Relaxed surfaces of CsGaSe2 (C2/c)

Miller indices refer to the conventional cell with roughly a = 7.8 Å, b = 12.7 Å, c = 6.2 Å, beta = 113.5°. A slab's termination, or an adsorbate's site, needn't be the most stable one. Unless it was free, the lattice is the bulk crystal's, which may come from another functional.

A (010) slab (6 Cs, 6 Ga and 12 Se atoms), relaxed in r2SCAN:
24
Lattice="6.1959 0 0 -3.1078 7.1187 0 0 0 32.6408" pbc="T T F"
Cs 1.549 0 8.306
Se 4.653 2.238 8.64
Se 1.533 4.881 8.64
Ga 3.093 3.559 9.93
Ga -0.005 3.559 9.957
Se 1.558 2.258 11.277
Se -1.568 4.861 11.277
Cs 4.647 0 11.764
Cs 3.093 3.559 14.527
Se -0.032 1.307 14.999
Se 0.023 5.811 14.999
Ga 1.549 0 16.282
Ga 4.647 0 16.359
Se 3.065 1.307 17.641
Se 3.12 5.811 17.641
Cs -0.005 3.559 18.114
Cs 1.549 0 20.877
Se 4.656 2.258 21.363
Se 1.53 4.861 21.363
Ga -0.005 3.559 22.711
Ga 3.093 3.559 22.684
Se 1.555 2.238 24.001
Se -1.565 4.881 24.001
Cs 4.647 0 24.335

A (110) slab (6 Cs, 6 Ga and 12 Se atoms), relaxed in r2SCAN:
24
Lattice="6.1959 0 0 1.544 7.2774 0 0 0 33.2636" pbc="T T F"
Cs 6.088 3.116 8.532
Se 1.464 6.585 8.616
Se 3.017 1.674 9.881
Ga 3.047 7.123 10.347
Ga 6.138 7.183 10.391
Se 4.622 5.397 10.993
Se 6.182 0.479 12.133
Cs 1.556 3.932 12.691
Cs 4.64 7.1 14.383
Se 4.622 3.276 14.847
Se 1.521 5.587 16.136
Ga 3.104 3.829 16.649
Ga 6.2 3.763 16.615
Se 1.587 2.005 17.127
Se 4.682 4.315 18.416
Cs 4.664 0.491 18.88
Cs 1.551 3.66 20.573
Se 3.121 7.113 21.131
Se 4.681 2.195 22.271
Ga 3.166 0.409 22.872
Ga 6.256 0.469 22.916
Se 6.286 5.918 23.383
Se 1.644 1.007 24.648
Cs 3.216 4.475 24.731

A (130) slab (6 Cs, 6 Ga and 12 Se atoms), relaxed in r2SCAN:
24
Lattice="6.1959 0 0 -1.5638 12.4223 0 0 0 27.2628" pbc="T T F"
Se 6.114 0.329 8.181
Se 1.478 10.55 9.612
Ga -0.08 12.375 9.939
Cs -0.09 3.544 9.972
Ga 3.015 12.388 9.97
Cs 4.566 8.728 10.255
Se 3.017 1.753 10.487
Se 1.517 6.619 11.794
Se 4.587 12.037 11.812
Se 4.671 4.474 13.308
Cs 1.487 10.363 13.313
Ga 3.094 6.286 13.602
Ga -0.006 6.32 13.66
Cs 1.601 2.243 13.95
Se 4.613 8.132 13.955
Se 4.697 0.569 15.451
Se 1.571 5.988 15.469
Se 0.072 10.854 16.775
Cs 4.718 3.878 17.008
Ga 0.073 0.219 17.292
Ga 3.168 0.231 17.323
Cs 3.178 9.062 17.291
Se 1.61 2.056 17.651
Se 3.17 12.278 19.082
